Relaxed point defects in Rb2ZnSnO4 (Pca21)

Each is one defect in a periodic cell, named by the atoms that it adds and removes. Nearby atoms may have rearranged, and its site needn't be the most stable one. Unless it was free, the lattice is the bulk crystal's, which may come from another functional.

O in place of one Zn atom (O65Rb32Sn16Zn15, charge +2), loosely relaxed in r2SCAN:
128
Lattice="0 -11.634 0 -11.6716 0 0 0 0 -16.8857" pbc="T T T"
O -8.138 -4.013 -16.766
O -2.428 -8.011 -16.406
O -2.593 -2.318 -16.331
Sn -8.444 -11.364 -15.903
Rb -5.641 -3.078 -15.897
Rb -11.462 -2.983 -15.879
Rb -5.58 -8.733 -15.781
Sn -2.771 -6.166 -15.825
Sn -8.635 -5.627 -15.783
Rb -11.442 -8.898 -15.703
Sn -2.796 -0.487 -15.738
O -1.064 -5.373 -15.273
O -6.743 -0.529 -15.267
O -6.915 -6.358 -15.172
O -0.787 -0.123 -15.079
O -9.504 -10.729 -14.406
O -3.919 -6.239 -14.237
O -9.758 -5.201 -14.226
O -3.821 -0.212 -14.131
Rb -8.557 -2.502 -13.92
Zn -11.58 -5.745 -13.753
O -0.235 -0.411 -13.806
Rb -2.707 -9.141 -13.694
Rb -8.578 -8.255 -13.666
Zn -5.762 -5.853 -13.684
Rb -2.891 -3.489 -13.698
Zn -5.753 -0.002 -13.681
O -0.66 -1.75 -13.401
O -6.163 -3.974 -13.252
O -6.146 -9.783 -13.219
O -0.333 -7.547 -13.175
O -0.404 -4.528 -12.249
O -6.022 -1.036 -12.058
O -6.077 -6.859 -12.036
O -0.417 -10.463 -11.876
Rb -8.683 -11.226 -11.673
Sn -5.759 -8.747 -11.594
Sn -11.617 -8.601 -11.565
Sn -5.774 -2.934 -11.63
Sn -11.63 -2.75 -11.624
Rb -2.807 -6.16 -11.515
Rb -8.568 -5.447 -11.532
Rb -2.839 -0.25 -11.443
O -9.769 -2.333 -11.263
O -3.898 -9.114 -11.087
O -9.762 -8.2 -11.067
O -3.957 -3.426 -11.072
O -6.985 -3.382 -10.157
O -1.14 -2.26 -10.169
O -6.949 -9.247 -10.121
O -1.117 -8.081 -10.066
Zn -8.674 -2.577 -9.583
Zn -2.808 -8.919 -9.487
Zn -8.629 -8.438 -9.498
Rb -5.634 -5.773 -9.465
Rb -11.47 -5.699 -9.548
Zn -2.836 -3.126 -9.523
Rb -11.49 -11.532 -9.434
Rb -5.724 -0.013 -9.449
O -8.139 -6.691 -8.75
O -8.27 -0.839 -8.817
O -2.278 -4.811 -8.694
O -2.315 -10.615 -8.648
O -9.422 -3.798 -8.269
O -3.577 -7.731 -8.16
O -3.568 -1.921 -8.199
O -9.327 -9.55 -8.063
Sn -8.918 -11.331 -7.365
Rb -6.113 -8.66 -7.364
Rb -0.245 -8.682 -7.37
Sn -3.037 -6.028 -7.355
Sn -8.89 -5.485 -7.404
Rb -6.117 -2.854 -7.373
Rb -0.282 -2.901 -7.38
Sn -3.068 -0.233 -7.345
O -10.571 -6.287 -6.78
O -10.599 -0.515 -6.763
O -4.752 -11.069 -6.717
O -4.716 -5.224 -6.722
O -7.708 -5.192 -5.866
O -7.756 -11.172 -5.8
O -1.873 -6.356 -5.814
O -1.891 -0.575 -5.814
Rb -3.084 -9.055 -5.374
Zn -5.928 -11.584 -5.257
Rb -8.947 -8.323 -5.332
Zn -0.06 -5.859 -5.269
Zn -5.912 -5.736 -5.263
Rb -3.094 -3.26 -5.326
Rb -8.958 -2.49 -5.34
Zn -0.075 -0.055 -5.26
O -11.384 -9.827 -4.835
O -5.475 -7.585 -4.757
O -11.379 -3.996 -4.812
O -5.49 -1.79 -4.776
O -11.342 -6.912 -3.667
O -5.724 -10.553 -3.618
O -5.63 -4.728 -3.612
O -11.387 -1.077 -3.625
Sn -0.074 -8.781 -3.217
Sn -5.939 -8.657 -3.17
Rb -3.088 -6.169 -3.169
Rb -8.874 -5.417 -3.166
Sn -0.094 -2.958 -3.193
Sn -5.943 -2.841 -3.177
Rb -3.03 -0.338 -3.185
Rb -8.79 -11.313 -3.037
O -1.956 -9.066 -2.732
O -7.748 -8.052 -2.681
O -1.969 -3.241 -2.68
O -7.807 -2.442 -2.698
O -10.597 -9.272 -1.703
O -10.623 -3.472 -1.686
O -4.761 -2.423 -1.669
O -4.748 -8.395 -1.626
Zn -2.96 -9.013 -1.082
Zn -8.86 -8.507 -1.136
Rb -0.144 -5.967 -1.061
Rb -6.023 -5.882 -1.071
Zn -3.087 -3.285 -1.101
Zn -8.892 -2.699 -1.102
Rb -5.659 -11.527 -1.017
Rb -0.088 -0.069 -1.045
O -3.422 -5.105 -0.455
O -2.896 -10.9 -0.349
O -7.879 -9.919 -0.233
O -9.367 -1.123 -0.056
O -9.446 -7.014 -0.019

O in place of one Zn atom (O65Rb32Sn16Zn15, charge -2), relaxed in r2SCAN:
128
Lattice="0 -11.634 0 -11.6716 0 0 0 0 -16.8857" pbc="T T T"
O -8.049 -9.673 -16.644
O -8.205 -3.774 -16.46
O -2.369 -2.169 -16.378
Rb -5.214 -8.749 -16.213
O -2.419 -7.813 -16.186
Rb -11.413 -2.84 -15.869
Sn -8.624 -11.357 -15.828
Rb -11.553 -8.747 -15.795
Sn -8.519 -5.581 -15.764
Rb -5.521 -2.954 -15.673
Sn -2.89 -0.39 -15.712
Sn -2.682 -5.996 -15.643
O -6.782 -6.323 -15.213
O -1.199 -11.175 -15.118
O -0.943 -5.184 -15.145
O -7.007 -0.595 -15.124
O -9.81 -10.986 -14.306
O -9.633 -5.513 -14.152
O -3.954 -0.705 -14.071
O -3.82 -5.804 -14.045
Rb -8.407 -8.387 -13.888
Rb -2.812 -9.131 -13.777
Rb -8.656 -2.551 -13.805
Zn -11.593 -11.579 -13.717
Zn -11.516 -5.755 -13.661
Zn -5.715 -5.828 -13.66
Zn -5.766 -0.073 -13.701
Rb -2.59 -3.242 -13.643
O -5.982 -9.797 -13.325
O -0.457 -7.565 -13.161
O -0.137 -1.827 -13.247
O -6.352 -4.032 -13.118
O -0.224 -10.559 -12.057
O -5.964 -6.919 -12.028
O -0.094 -4.724 -11.984
O -6.17 -1.048 -12.018
Rb -8.662 -11.295 -11.587
Sn -5.706 -8.823 -11.647
Sn -11.589 -8.668 -11.639
Sn -5.795 -2.928 -11.601
Sn -11.486 -2.823 -11.589
Rb -2.728 -6.124 -11.479
Rb -8.565 -5.489 -11.521
Rb -2.76 -0.31 -11.544
O -9.725 -8.226 -11.199
O -3.924 -3.308 -11.122
O -9.649 -2.348 -11.119
O -3.906 -9.32 -11.02
O -6.981 -9.309 -10.232
O -1.068 -2.294 -10.173
O -1.021 -8.286 -10.052
O -6.869 -3.411 -10.027
Zn -8.675 -8.492 -9.59
Zn -2.779 -3.077 -9.567
Zn -2.777 -8.961 -9.475
Rb -11.473 -5.862 -9.465
Rb -5.685 -5.823 -9.47
Zn -8.602 -2.64 -9.512
Rb -5.621 -0.063 -9.473
Rb -11.579 -11.502 -9.444
O -2.263 -4.79 -8.771
O -8.171 -6.814 -8.666
O -8.12 -0.944 -8.681
O -2.295 -10.545 -8.415
O -3.612 -7.623 -8.323
O -9.513 -3.902 -8.348
O -9.421 -9.689 -8.237
O -3.504 -1.892 -8.214
Rb -6.187 -8.807 -7.584
Sn -8.964 -11.396 -7.372
Sn -3.048 -5.965 -7.424
Sn -8.92 -5.507 -7.394
Rb -0.318 -2.959 -7.355
Rb -6.052 -2.796 -7.318
Rb -0.297 -8.76 -7.18
Sn -3.046 -0.271 -7.215
O -4.728 -5.205 -6.768
O -10.651 -0.577 -6.793
O -4.791 -11.154 -6.718
O -10.575 -6.325 -6.724
O -1.901 -6.331 -5.884
O -7.726 -5.01 -5.931
O -7.792 -11.124 -5.839
Rb -3.551 -8.831 -5.662
O -1.87 -0.691 -5.71
Rb -8.894 -8.353 -5.542
Zn -5.97 -5.726 -5.33
Rb -8.977 -2.492 -5.275
Zn -5.985 -11.565 -5.221
Zn -0.099 -5.889 -5.219
Zn -0.062 -0.1 -5.193
O -6.029 -7.651 -5.058
Rb -3.088 -3.369 -5.112
O -11.414 -4.022 -4.766
O -10.996 -9.978 -4.737
O -5.529 -1.773 -4.736
O -1.977 -9.181 -3.726
O -5.608 -4.752 -3.684
O -5.793 -10.478 -3.634
O -11.4 -6.95 -3.621
O -11.294 -1.129 -3.581
Sn -6.221 -8.579 -3.307
Sn -11.616 -8.865 -3.23
Sn -5.939 -2.887 -3.174
Rb -8.898 -11.287 -3.081
Rb -8.885 -5.545 -3.149
Sn -0.072 -2.98 -3.127
Rb -3.212 -11.629 -2.973
O -8.131 -8.37 -2.878
Rb -2.943 -6.622 -2.734
O -7.802 -2.518 -2.662
O -1.934 -3.223 -2.597
O -1.683 -9.275 -2.211
O -5.139 -7.906 -1.892
O -10.562 -3.554 -1.667
O -10.609 -9.288 -1.584
O -4.828 -2.512 -1.606
Zn -8.883 -8.505 -1.086
Zn -8.892 -2.688 -1.051
Rb -6.14 -0.055 -1.084
Rb -0.126 -5.976 -0.968
Rb -5.933 -5.549 -1.001
Zn -3.051 -3.179 -1.009
Rb -0.333 -0.006 -1.008
O -9.231 -6.737 -0.287
O -3.358 -4.966 -0.291
O -9.393 -0.939 -0.279
O -3.762 -11.02 -0.193

O in place of one Zn atom (O65Rb32Sn16Zn15, charge +1, atomic moments summing to 0.9 μB), loosely relaxed in r2SCAN:
128
Lattice="0 -11.634 0 -11.6716 0 0 0 0 -16.8857" pbc="T T T"
O -8.142 -4.023 -16.767
O -2.421 -8.015 -16.403
O -2.608 -2.323 -16.326
Sn -8.445 -11.362 -15.901
Rb -5.653 -3.075 -15.906
Rb -11.463 -2.983 -15.889
Rb -5.586 -8.733 -15.786
Sn -2.767 -6.172 -15.827
Sn -8.637 -5.63 -15.775
Rb -11.432 -8.911 -15.712
Sn -2.791 -0.489 -15.737
O -1.066 -5.369 -15.276
O -6.744 -0.535 -15.268
O -6.919 -6.363 -15.162
O -0.781 -0.138 -15.088
O -9.497 -10.729 -14.393
O -3.917 -6.245 -14.239
O -9.763 -5.189 -14.222
O -3.815 -0.197 -14.132
Rb -8.553 -2.499 -13.927
Zn -11.583 -5.748 -13.756
O -0.235 -0.422 -13.805
Zn -5.755 -11.63 -13.686
Rb -2.718 -9.129 -13.7
Rb -8.571 -8.258 -13.67
Zn -5.759 -5.851 -13.68
Rb -2.9 -3.498 -13.702
O -0.667 -1.765 -13.401
O -6.155 -3.968 -13.255
O -6.145 -9.773 -13.222
O -0.327 -7.558 -13.191
O -0.411 -4.544 -12.241
O -6.026 -1.033 -12.058
O -6.065 -6.854 -12.026
O -0.417 -10.464 -11.872
Rb -8.667 -11.226 -11.669
Sn -5.752 -8.746 -11.595
Sn -11.607 -8.58 -11.566
Sn -5.776 -2.929 -11.631
Sn -11.634 -2.76 -11.632
Rb -2.815 -6.163 -11.505
Rb -8.558 -5.45 -11.533
Rb -2.855 -0.258 -11.44
O -9.773 -2.338 -11.268
O -3.892 -9.125 -11.093
O -9.752 -8.195 -11.072
O -3.957 -3.421 -11.073
O -6.986 -3.383 -10.161
O -1.137 -2.262 -10.172
O -6.942 -9.244 -10.121
O -1.108 -8.076 -10.071
Zn -8.675 -2.577 -9.583
Zn -2.803 -8.918 -9.487
Zn -8.625 -8.435 -9.493
Rb -5.637 -5.767 -9.455
Rb -11.471 -5.695 -9.536
Zn -2.837 -3.124 -9.519
Rb -11.485 -11.549 -9.415
Rb -5.728 -0.008 -9.443
O -8.134 -6.684 -8.751
O -8.275 -0.833 -8.831
O -2.303 -10.623 -8.663
O -2.28 -4.811 -8.697
O -9.42 -3.797 -8.266
O -3.575 -7.723 -8.164
O -3.57 -1.913 -8.204
O -9.332 -9.555 -8.069
Sn -8.924 -11.336 -7.364
Rb -6.111 -8.661 -7.357
Rb -0.249 -8.682 -7.362
Sn -3.044 -6.022 -7.351
Sn -8.892 -5.488 -7.4
Rb -0.284 -2.901 -7.37
Rb -6.121 -2.847 -7.37
Sn -3.067 -0.223 -7.347
O -10.57 -6.296 -6.787
O -10.601 -0.527 -6.773
O -4.748 -11.054 -6.727
O -4.717 -5.205 -6.724
O -7.714 -5.188 -5.864
O -7.763 -11.181 -5.803
O -1.88 -6.349 -5.812
O -1.895 -0.569 -5.817
Rb -3.087 -9.052 -5.37
Zn -5.924 -11.581 -5.262
Rb -8.946 -8.328 -5.332
Zn -0.057 -5.86 -5.27
Zn -5.91 -5.73 -5.261
Rb -3.098 -3.249 -5.323
Rb -8.961 -2.488 -5.335
Zn -0.07 -0.057 -5.261
O -11.381 -9.825 -4.831
O -5.469 -7.583 -4.759
O -11.382 -3.991 -4.812
O -5.502 -1.798 -4.779
O -11.336 -6.912 -3.662
O -5.708 -10.545 -3.619
O -5.635 -4.731 -3.599
O -11.384 -1.079 -3.62
Sn -0.07 -8.779 -3.216
Sn -5.94 -8.652 -3.173
Rb -3.09 -6.168 -3.171
Rb -8.873 -5.419 -3.17
Sn -0.093 -2.958 -3.193
Sn -5.948 -2.843 -3.176
Rb -3.032 -0.334 -3.194
Rb -8.784 -11.307 -3.04
O -1.953 -9.06 -2.729
O -7.75 -8.051 -2.686
O -1.968 -3.242 -2.677
O -7.811 -2.438 -2.696
O -10.601 -9.277 -1.696
O -10.625 -3.481 -1.685
O -4.764 -2.419 -1.669
O -4.751 -8.384 -1.625
Zn -2.965 -9.011 -1.084
Zn -8.858 -8.514 -1.134
Rb -0.135 -5.977 -1.061
Rb -6.03 -5.886 -1.071
Zn -3.094 -3.287 -1.103
Zn -8.895 -2.697 -1.099
Rb -0.084 -0.073 -1.053
Rb -5.662 -11.522 -1.023
O -3.426 -5.11 -0.452
O -2.895 -10.902 -0.35
O -7.871 -9.926 -0.23
O -9.37 -1.119 -0.051
O -9.447 -7.023 0

O in place of one Zn atom (O65Rb32Sn16Zn15, charge -1, atomic moments summing to 0.8 μB), loosely relaxed in r2SCAN:
128
Lattice="0 -11.634 0 -11.6716 0 0 0 0 -16.8857" pbc="T T T"
O -7.989 -9.714 -16.713
O -8.198 -3.78 -16.506
O -2.526 -2.29 -16.285
Rb -5.217 -8.82 -16.199
Sn -8.615 -11.368 -15.866
O -2.637 -7.806 -15.889
Rb -11.482 -2.807 -15.889
Rb -0.049 -8.712 -15.796
Sn -8.549 -5.576 -15.799
Sn -2.845 -0.413 -15.785
Sn -2.742 -5.912 -15.634
Rb -5.511 -2.944 -15.593
O -1.097 -11.308 -15.223
O -6.825 -6.338 -15.24
O -6.98 -0.578 -15.168
O -0.976 -5.177 -15.12
O -9.775 -10.982 -14.333
O -9.652 -5.49 -14.188
O -3.973 -5.361 -14.203
O -3.936 -0.499 -14.141
Rb -8.47 -8.374 -13.928
Rb -8.71 -2.529 -13.828
Zn -11.548 -11.608 -13.746
Rb -2.757 -9.311 -13.682
Zn -11.517 -5.754 -13.666
Zn -5.796 -5.754 -13.693
Zn -5.786 -0.036 -13.711
Rb -2.561 -3.108 -13.546
O -6.058 -9.776 -13.317
O -0.056 -1.849 -13.236
O -0.435 -7.564 -13.147
O -6.471 -3.999 -13.072
O -0.242 -10.568 -12.123
O -6 -6.857 -12.084
O -0.034 -4.746 -11.974
O -6.141 -1.033 -12.038
Sn -5.735 -8.752 -11.682
Sn -11.556 -8.695 -11.652
Rb -2.738 -6.138 -11.66
Rb -8.637 -11.268 -11.617
Sn -5.835 -2.917 -11.578
Sn -11.461 -2.846 -11.569
Rb -8.601 -5.494 -11.519
Rb -2.789 -0.335 -11.522
O -9.685 -8.287 -11.204
O -3.891 -9.059 -11.079
O -9.658 -2.28 -11.066
O -3.964 -3.218 -11.031
O -6.921 -9.28 -10.206
O -1.103 -2.388 -10.178
O -0.982 -8.371 -10.05
O -6.864 -3.423 -9.984
Zn -8.633 -8.513 -9.579
Rb -11.577 -11.551 -9.515
Zn -2.753 -9.023 -9.511
Rb -11.538 -5.903 -9.479
Rb -5.619 -5.826 -9.511
Zn -2.791 -3.169 -9.479
Zn -8.598 -2.659 -9.495
Rb -5.639 -0.04 -9.496
O -2.531 -10.867 -8.86
O -2.419 -5.004 -8.844
O -8.126 -6.854 -8.631
O -8.052 -1.028 -8.584
O -9.545 -3.948 -8.388
O -9.421 -9.751 -8.288
O -3.305 -7.958 -7.967
O -3.195 -2.145 -7.835
Rb -5.965 -8.762 -7.582
Sn -8.952 -11.426 -7.378
Sn -8.927 -5.527 -7.419
Rb -0.302 -2.989 -7.411
Rb -0.349 -8.825 -7.258
Sn -3.036 -6.115 -7.348
Rb -5.972 -2.843 -7.306
Sn -3.05 -0.263 -7.277
O -4.821 -11.215 -6.759
O -10.594 -6.349 -6.75
O -4.769 -5.381 -6.803
O -10.678 -0.569 -6.836
O -7.758 -5.037 -5.929
O -7.84 -11.174 -5.792
Rb -8.781 -8.368 -5.759
O -1.908 -11.606 -5.713
O -1.931 -6.24 -5.731
Zn -6.015 -5.773 -5.338
Zn -0.069 -5.841 -5.252
Rb -8.983 -2.512 -5.343
Zn -6.008 -11.582 -5.241
Rb -3.414 -9.051 -5.223
Rb -3.108 -3.434 -5.179
Zn -0.011 -0.018 -5.245
O -6.027 -7.691 -5.023
O -10.963 -9.85 -4.816
O -11.457 -3.962 -4.797
O -5.481 -1.765 -4.698
O -5.58 -4.768 -3.714
O -11.3 -1.061 -3.654
O -5.803 -10.482 -3.643
O -11.341 -6.839 -3.604
Sn -6.376 -8.617 -3.305
Sn -11.198 -8.737 -3.246
Sn -5.953 -2.915 -3.178
Sn -0.088 -2.907 -3.166
Rb -8.848 -11.398 -3.054
Rb -8.835 -5.49 -3.116
Rb -3.232 -0.266 -3.092
O -1.601 -9.217 -3.015
O -8.341 -8.464 -2.954
Rb -3.189 -6.407 -2.94
O -7.83 -2.57 -2.706
O -1.973 -2.969 -2.649
O -5.336 -7.885 -1.884
O -2.015 -8.893 -1.744
O -10.609 -3.498 -1.695
O -4.859 -2.572 -1.588
O -10.649 -9.265 -1.472
Rb -0.352 -11.607 -1.094
Zn -8.905 -2.691 -1.069
Rb -6.018 -0.048 -1.061
Zn -8.857 -8.491 -1.031
Rb -0.218 -5.906 -0.976
Zn -3.052 -3.196 -1.031
Rb -5.858 -5.492 -0.911
O -3.138 -5.066 -0.492
O -3.487 -11.061 -0.414
O -9.269 -6.719 -0.335
O -9.403 -0.937 -0.318

O in place of one Sn atom (O65Rb32Sn15Zn16, charge -2), loosely relaxed in r2SCAN:
128
Lattice="0 -11.634 0 -11.6716 0 0 0 0 -16.8857" pbc="T T T"
O -8.1 -3.968 -16.843
O -8.116 -9.747 -16.656
O -2.467 -2.109 -16.499
O -2.759 -7.918 -16.179
Rb -5.638 -8.768 -15.892
Rb -11.47 -3.027 -15.908
Rb -11.601 -8.706 -15.819
Sn -2.787 -6 -15.788
Sn -8.615 -5.572 -15.841
Rb -5.593 -3.002 -15.758
Sn -2.864 -0.318 -15.798
Sn -8.65 -11.392 -15.747
O -1.002 -5.392 -15.268
O -1.158 -11.172 -15.218
O -6.907 -6.337 -15.224
O -6.972 -0.587 -15.139
O -9.719 -5.212 -14.261
O -9.802 -10.976 -14.221
O -3.953 -5.682 -14.249
O -3.962 -0.521 -14.184
Rb -8.625 -8.31 -13.809
Rb -8.702 -2.504 -13.793
Zn -11.612 -11.585 -13.734
Rb -2.732 -9.202 -13.702
Zn -11.533 -5.781 -13.727
Zn -5.825 -5.761 -13.686
Rb -2.663 -3.18 -13.66
Zn -5.801 -0.02 -13.681
O -0.124 -1.853 -13.35
O -6.159 -9.757 -13.331
O -0.325 -7.62 -13.264
O -6.393 -3.954 -13.15
O -0.307 -10.55 -12.106
O -6.043 -6.853 -12.081
O -0.16 -4.725 -12.105
O -6.126 -0.987 -12.013
Sn -5.772 -8.758 -11.678
Sn -11.584 -8.677 -11.659
Sn -11.518 -2.835 -11.668
Rb -2.808 -6.102 -11.573
Sn -5.844 -2.883 -11.594
Rb -8.691 -11.263 -11.446
Rb -8.602 -5.394 -11.44
Rb -2.893 -0.3 -11.448
O -3.918 -9.171 -11.206
O -9.751 -8.165 -11.174
O -3.98 -3.308 -11.13
O -9.722 -2.323 -11.071
O -1.184 -2.395 -10.316
O -6.949 -9.283 -10.218
O -1.149 -8.178 -10.226
O -6.925 -3.306 -10.022
Zn -2.862 -8.931 -9.584
Zn -8.655 -8.536 -9.554
Rb -11.558 -5.846 -9.572
Rb -5.645 -5.768 -9.469
Zn -2.853 -3.133 -9.541
Rb -11.585 -0.058 -9.518
Zn -8.661 -2.49 -9.381
Rb -5.847 -0.022 -9.364
O -2.388 -10.643 -8.789
O -2.438 -4.902 -8.795
O -8.028 -6.906 -8.682
O -9.557 -9.906 -8.571
O -9.442 -4.059 -8.533
O -3.704 -7.682 -8.382
O -8.173 -0.958 -8.342
O -3.331 -1.921 -8.091
Rb -0.275 -8.724 -7.554
Rb -0.299 -3.214 -7.63
Sn -8.878 -5.609 -7.484
Sn -3.071 -6.126 -7.377
Rb -6.092 -8.761 -7.311
Rb -5.995 -2.787 -7.339
Sn -3.059 -0.114 -7.32
Sn -9.224 -11.267 -7.146
O -10.671 -1.031 -7.029
O -10.593 -6.346 -6.909
O -4.845 -11.18 -6.796
O -4.66 -5.22 -6.647
O -1.792 -6.462 -5.946
O -7.747 -5.145 -5.944
O -7.748 -10.977 -5.841
O -10.513 -10.314 -5.719
O -1.934 -0.211 -5.723
Rb -3.005 -3.138 -5.455
Rb -8.954 -2.587 -5.485
Zn -11.657 -0.264 -5.532
Zn -6.006 -11.56 -5.281
Zn -11.631 -5.84 -5.288
Zn -5.984 -5.709 -5.301
Rb -8.988 -8.142 -5.071
O -11.571 -3.86 -5.014
O -5.702 -7.572 -4.818
O -5.44 -1.751 -4.743
Rb -0.96 -8.956 -4.331
O -11.136 -6.726 -3.736
O -11.454 -1.029 -3.715
O -5.726 -10.593 -3.569
O -5.748 -4.721 -3.612
Rb -3.124 -6.033 -3.41
Rb -9.009 -11.215 -3.284
Sn -0.125 -2.922 -3.317
Sn -5.856 -8.679 -3.222
Sn -5.972 -2.82 -3.19
Rb -3.166 -0.242 -3.153
Rb -8.811 -5.434 -3.012
O -2 -3.182 -2.762
O -7.814 -2.294 -2.728
O -7.591 -8.155 -2.421
O -4.416 -8.199 -1.954
O -10.64 -3.401 -1.796
O -0.143 -8.716 -1.714
O -1.322 -9.615 -1.649
O -4.84 -2.454 -1.625
O -10.595 -9.522 -1.49
Rb -0.249 -5.919 -1.283
Zn -8.916 -2.653 -1.162
Rb -5.882 -5.862 -1.058
Zn -3.072 -3.18 -1.14
Rb -6.196 -0.065 -1.07
Zn -8.895 -8.485 -1.02
Rb -0.171 -0.38 -1.014
Zn -3.046 -9.025 -0.852
O -3.284 -5.041 -0.538
O -3.686 -10.786 -0.262
O -9.499 -6.864 -0.134
O -9.399 -1.087 -0.086

O in place of one Sn atom (O65Rb32Sn15Zn16, charge -4), relaxed in r2SCAN:
128
Lattice="0 -11.634 0 -11.6716 0 0 0 0 -16.8857" pbc="T T T"
O -9.224 -1.474 -16.621
O -7.504 -9.682 -16.267
O -2.837 -2.204 -16.315
O -2.672 -7.922 -16.196
Rb -0.02 -2.637 -16.155
Rb -11.554 -8.845 -16.07
Sn -8.685 -11.302 -16.003
Sn -8.527 -5.666 -15.936
Rb -5.766 -2.948 -15.892
Sn -2.805 -0.298 -15.857
Sn -2.733 -6.015 -15.743
Rb -5.321 -8.66 -15.435
O -1.029 -11.317 -15.318
O -6.817 -6.32 -15.218
O -1.048 -5.218 -15.128
O -7.033 -0.602 -15.121
O -9.659 -5.236 -14.383
O -9.731 -10.978 -14.317
O -3.926 -0.068 -14.255
O -3.882 -5.834 -14.166
Rb -8.573 -8.394 -13.964
Rb -8.803 -2.466 -13.974
Zn -11.479 -11.605 -13.821
Zn -11.449 -5.734 -13.757
Zn -5.847 -0.032 -13.763
Rb -2.489 -9.212 -13.719
Zn -5.77 -5.735 -13.693
Rb -2.728 -3.19 -13.676
O -0.127 -1.871 -13.366
O -0.171 -7.603 -13.303
O -6.405 -3.939 -13.248
O -6.292 -9.871 -13.045
O -0.248 -10.535 -12.184
O -5.976 -6.849 -12.086
O -11.648 -4.798 -12.009
O -5.883 -1.058 -12.012
Rb -8.536 -11.275 -11.66
Sn -11.455 -8.681 -11.706
Sn -11.535 -2.86 -11.7
Sn -5.674 -8.727 -11.596
Rb -2.695 -6.16 -11.563
Rb -8.601 -5.505 -11.646
Sn -5.844 -2.978 -11.634
Rb -2.902 -0.263 -11.547
O -3.78 -9.101 -11.218
O -9.589 -8.294 -11.234
O -4.047 -3.622 -11.157
O -9.808 -2.275 -10.971
O -1.292 -2.36 -10.454
O -0.95 -8.231 -10.183
O -7 -3.506 -10.141
O -6.729 -9.096 -9.99
Rb -11.517 -11.579 -9.627
Zn -2.704 -8.951 -9.575
Zn -8.551 -8.5 -9.579
Zn -2.911 -3.184 -9.64
Rb -5.692 -5.889 -9.463
Rb -5.72 -11.592 -9.431
Rb -11.447 -5.859 -9.366
Zn -8.662 -2.72 -9.446
O -2.31 -10.685 -8.776
O -8.196 -6.81 -8.682
O -2.315 -4.831 -8.736
O -9.396 -9.902 -8.573
O -8.021 -1.11 -8.555
O -3.597 -7.726 -8.374
O -3.688 -1.857 -8.45
O -9.425 -3.996 -8.176
Rb -0.299 -2.741 -7.792
Sn -8.898 -11.401 -7.411
Sn -3.027 -6.115 -7.418
Rb -6.09 -2.947 -7.352
Sn -3.088 -0.266 -7.437
Rb -0.05 -8.902 -7.267
Sn -8.878 -5.657 -7.255
Rb -6.159 -8.628 -7.148
O -10.592 -0.569 -6.895
O -4.707 -11.025 -6.752
O -4.704 -5.346 -6.739
O -10.507 -6.463 -6.544
O -1.786 -6.531 -5.976
O -1.946 -0.81 -5.976
O -7.699 -10.989 -5.927
O -7.624 -5.187 -5.83
Zn -0.147 -5.505 -5.438
O -0.273 -3.579 -5.387
Rb -3.072 -3.315 -5.357
Rb -9.15 -2.591 -5.419
Zn -5.928 -11.555 -5.31
Zn -0.112 -0.271 -5.257
Zn -5.844 -5.773 -5.195
Rb -2.762 -9.16 -5.138
O -0.111 -10.1 -4.808
O -5.496 -1.773 -4.829
O -5.393 -7.582 -4.621
Rb -10.551 -8.072 -3.789
O -11.22 -1.398 -3.754
O -5.677 -10.582 -3.635
O -5.616 -4.685 -3.605
O -11.525 -5.394 -3.521
Sn -0.097 -3.304 -3.362
Rb -8.949 -11.316 -3.328
Rb -3.151 -0.447 -3.265
Sn -5.985 -2.797 -3.211
Sn -6.01 -8.713 -3.135
Rb -2.709 -6.182 -3.127
Rb -8.665 -5.408 -2.974
O -7.845 -2.362 -2.793
O -1.987 -3.114 -2.7
O -7.87 -8.325 -2.61
O -2.107 -8.854 -2.506
Rb -0.374 -11.015 -1.882
O -0.888 -8.21 -1.902
O -10.608 -3.455 -1.735
O -4.83 -2.383 -1.685
O -5 -8.427 -1.478
Zn -8.939 -2.685 -1.168
Rb -5.757 -5.846 -1.063
Zn -3.082 -3.172 -1.13
Rb -5.936 -11.494 -0.945
Zn -3.184 -8.923 -0.935
Rb -0.029 -5.848 -0.885
Zn -8.508 -8.789 -0.786
O -9.684 -10.379 -0.697
O -3.286 -10.855 -0.519
O -3.232 -5.031 -0.47
O -7.993 -4.245 -0.274
O -9.346 -7.123 -0.078
